Relaxed point defects in TcMo2Ti2 (R-3m)

Each is one defect in a periodic cell, named by the atoms that it adds and removes. Nearby atoms may have rearranged, and its site needn't be the most stable one. Unless it was free, the lattice is the bulk crystal's, which may come from another functional.

One Ti vacancy (Mo22Tc11Ti21), relaxed in r2SCAN:
54
Lattice="-2.1772 -1.257 9.3592 -8.7087 2.514 -4.6796 2.1772 -8.7989 -4.6796" pbc="T T T"
Mo -6.528 -6.279 -6.603
Ti -6.529 -3.761 -5.494
Tc -4.366 -5.046 -4.666
Tc -6.529 -1.227 -4.676
Mo -6.532 -6.251 -3.787
Ti -2.179 -6.272 -3.804
Ti -4.39 -2.526 -3.799
Ti -6.533 1.269 -3.813
Mo -4.377 -7.511 -2.726
Mo 0.009 -7.537 -2.711
Mo -2.209 -3.769 -2.721
Mo -8.694 -0.015 -2.717
Mo -4.366 -0.009 -2.719
Mo -4.411 -4.989 -2.015
Mo -6.534 -1.301 -2.022
Mo -2.182 -1.253 -1.965
Mo 0.005 -5.032 -1.939
Ti -6.534 -6.252 -0.861
Ti -2.194 -6.265 -0.867
Ti -0.013 -2.512 -0.864
Ti -6.529 1.245 -0.872
Ti -8.697 -2.528 -0.832
Ti -4.367 -2.509 -0.836
Tc 0.013 -7.562 0.009
Tc -4.353 -7.526 -0.009
Tc -6.534 -3.763 0.028
Tc -2.181 -3.766 -0.001
Tc -8.704 0.013 0.009
Tc -4.357 0.012 0.002
Ti -2.172 -8.792 0.876
Ti -8.698 -5.025 0.872
Ti -4.357 -5.014 0.858
Ti 0.037 -5.047 0.879
Ti -6.533 -1.261 0.861
Ti -2.174 -1.256 0.861
Mo -6.532 -6.281 1.963
Mo -2.147 -6.283 1.954
Mo -8.709 -2.508 1.964
Mo -4.351 -2.507 1.963
Mo -4.352 -7.53 2.726
Mo 0.052 -7.507 2.671
Mo -6.532 -3.772 2.741
Mo -2.167 -3.772 2.723
Mo -8.707 0.008 2.722
Mo -4.351 0.007 2.725
Ti -2.172 -8.789 3.811
Ti -4.341 -5.012 3.817
Ti -2.176 -1.267 3.811
Ti -6.516 -1.248 3.819
Tc 0 -10.048 4.67
Tc -2.175 -6.284 4.683
Tc -4.346 -2.506 4.693
Ti -2.173 -3.772 5.553
Mo -2.152 -1.226 6.635

One Mo vacancy (Mo21Tc11Ti22), relaxed in r2SCAN:
54
Lattice="-2.1772 -1.257 9.3592 -8.7087 2.514 -4.6796 2.1772 -8.7989 -4.6796" pbc="T T T"
Ti -6.53 -3.807 -5.558
Tc -4.337 -5.018 -4.677
Tc -6.536 -1.251 -4.675
Ti -6.532 -6.285 -3.863
Ti -2.169 -6.298 -3.816
Ti -4.363 -2.507 -3.817
Ti -6.538 1.262 -3.844
Mo 0.053 -7.569 -2.652
Mo -4.362 -7.537 -2.737
Mo -6.531 -3.777 -2.734
Mo -2.176 -3.771 -2.722
Mo -4.358 0.004 -2.719
Mo -8.708 0.056 -2.652
Mo -4.358 -5.03 -1.96
Mo 0.011 -5.05 -1.958
Mo -2.179 -1.26 -1.959
Mo -6.544 -1.235 -1.959
Ti -6.54 -6.289 -0.865
Ti -2.177 -6.288 -0.87
Ti -8.71 -2.515 -0.872
Ti -4.355 -2.509 -0.862
Ti -0.001 -2.505 -0.855
Ti -6.567 1.278 -0.88
Tc -4.354 -7.541 0.001
Tc -0.017 -7.532 0
Tc -6.53 -3.772 0.002
Tc -2.173 -3.773 0.006
Tc -8.711 -0.023 0.001
Tc -4.349 0.002 0.004
Ti -8.705 -5.039 0.837
Ti -2.165 -1.252 0.839
Ti -2.181 -8.811 0.862
Ti -4.354 -5.034 0.868
Ti 0.009 -5.014 0.863
Ti -6.523 -1.254 0.865
Mo -6.579 -6.313 2.023
Mo -2.179 -6.286 1.957
Mo -8.711 -2.521 1.963
Mo -4.351 -2.513 1.964
Mo -4.378 -7.542 2.72
Mo 0 -7.542 2.716
Mo -6.545 -3.794 2.719
Mo -2.164 -3.753 2.72
Mo -8.708 0.002 2.717
Mo -4.329 0 2.716
Ti -2.172 -8.807 3.825
Ti -4.355 -5.027 3.807
Ti -6.533 -1.259 3.81
Ti -2.144 -1.238 3.798
Tc -2.179 -6.29 4.683
Tc -4.36 -2.516 4.671
Ti -2.19 -3.773 5.543
Mo -2.174 -1.254 6.626
Tc -2.175 -1.256 9.347

One Tc vacancy (Mo22Tc10Ti22), relaxed in r2SCAN:
54
Lattice="-2.1772 -1.257 9.3592 -8.7087 2.514 -4.6796 2.1772 -8.7989 -4.6796" pbc="T T T"
Mo -6.53 -6.284 -6.685
Ti -6.529 -3.773 -5.552
Tc -4.355 -5.03 -4.673
Tc -6.543 -1.236 -4.679
Ti -6.534 -6.287 -3.812
Ti -2.17 -6.29 -3.818
Ti -4.357 -2.511 -3.819
Ti -6.574 1.284 -3.824
Mo -4.352 -7.536 -2.725
Mo -0.015 -7.532 -2.703
Mo -6.524 -3.769 -2.723
Mo -2.173 -3.777 -2.721
Mo -8.711 -0.019 -2.703
Mo -4.36 0.01 -2.724
Mo -4.359 -5.032 -1.954
Mo 0.005 -5.021 -1.956
Mo -6.527 -1.253 -1.956
Mo -2.197 -1.268 -1.975
Ti -6.574 -6.309 -0.857
Ti -2.183 -6.284 -0.859
Ti -8.712 -2.52 -0.856
Ti -4.352 -2.513 -0.86
Ti -0.001 -2.462 -0.855
Ti -6.534 1.263 -0.871
Tc -4.376 -7.542 0
Tc 0.004 -7.547 0.001
Tc -6.541 -3.788 0
Tc -2.167 -3.754 0
Tc -8.712 0.005 -0.001
Tc -4.333 0 0
Ti -2.175 -8.805 0.871
Ti -8.707 -5.08 0.855
Ti -4.356 -5.029 0.86
Ti 0.003 -5.022 0.856
Ti -6.526 -1.258 0.859
Ti -2.134 -1.233 0.857
Mo -6.512 -6.273 1.975
Mo -2.181 -6.289 1.956
Mo -8.714 -2.521 1.956
Mo -4.35 -2.51 1.954
Mo -4.348 -7.552 2.724
Mo 0.003 -7.523 2.703
Mo -6.536 -3.765 2.721
Mo -2.185 -3.773 2.723
Mo -8.693 -0.01 2.703
Mo -4.357 -0.006 2.725
Ti -2.135 -8.826 3.824
Ti -4.352 -5.031 3.819
Ti -6.539 -1.252 3.818
Ti -2.175 -1.255 3.812
Tc -2.165 -6.305 4.679
Tc -4.354 -2.512 4.673
Ti -2.179 -3.769 5.552
Mo -2.179 -1.257 6.685
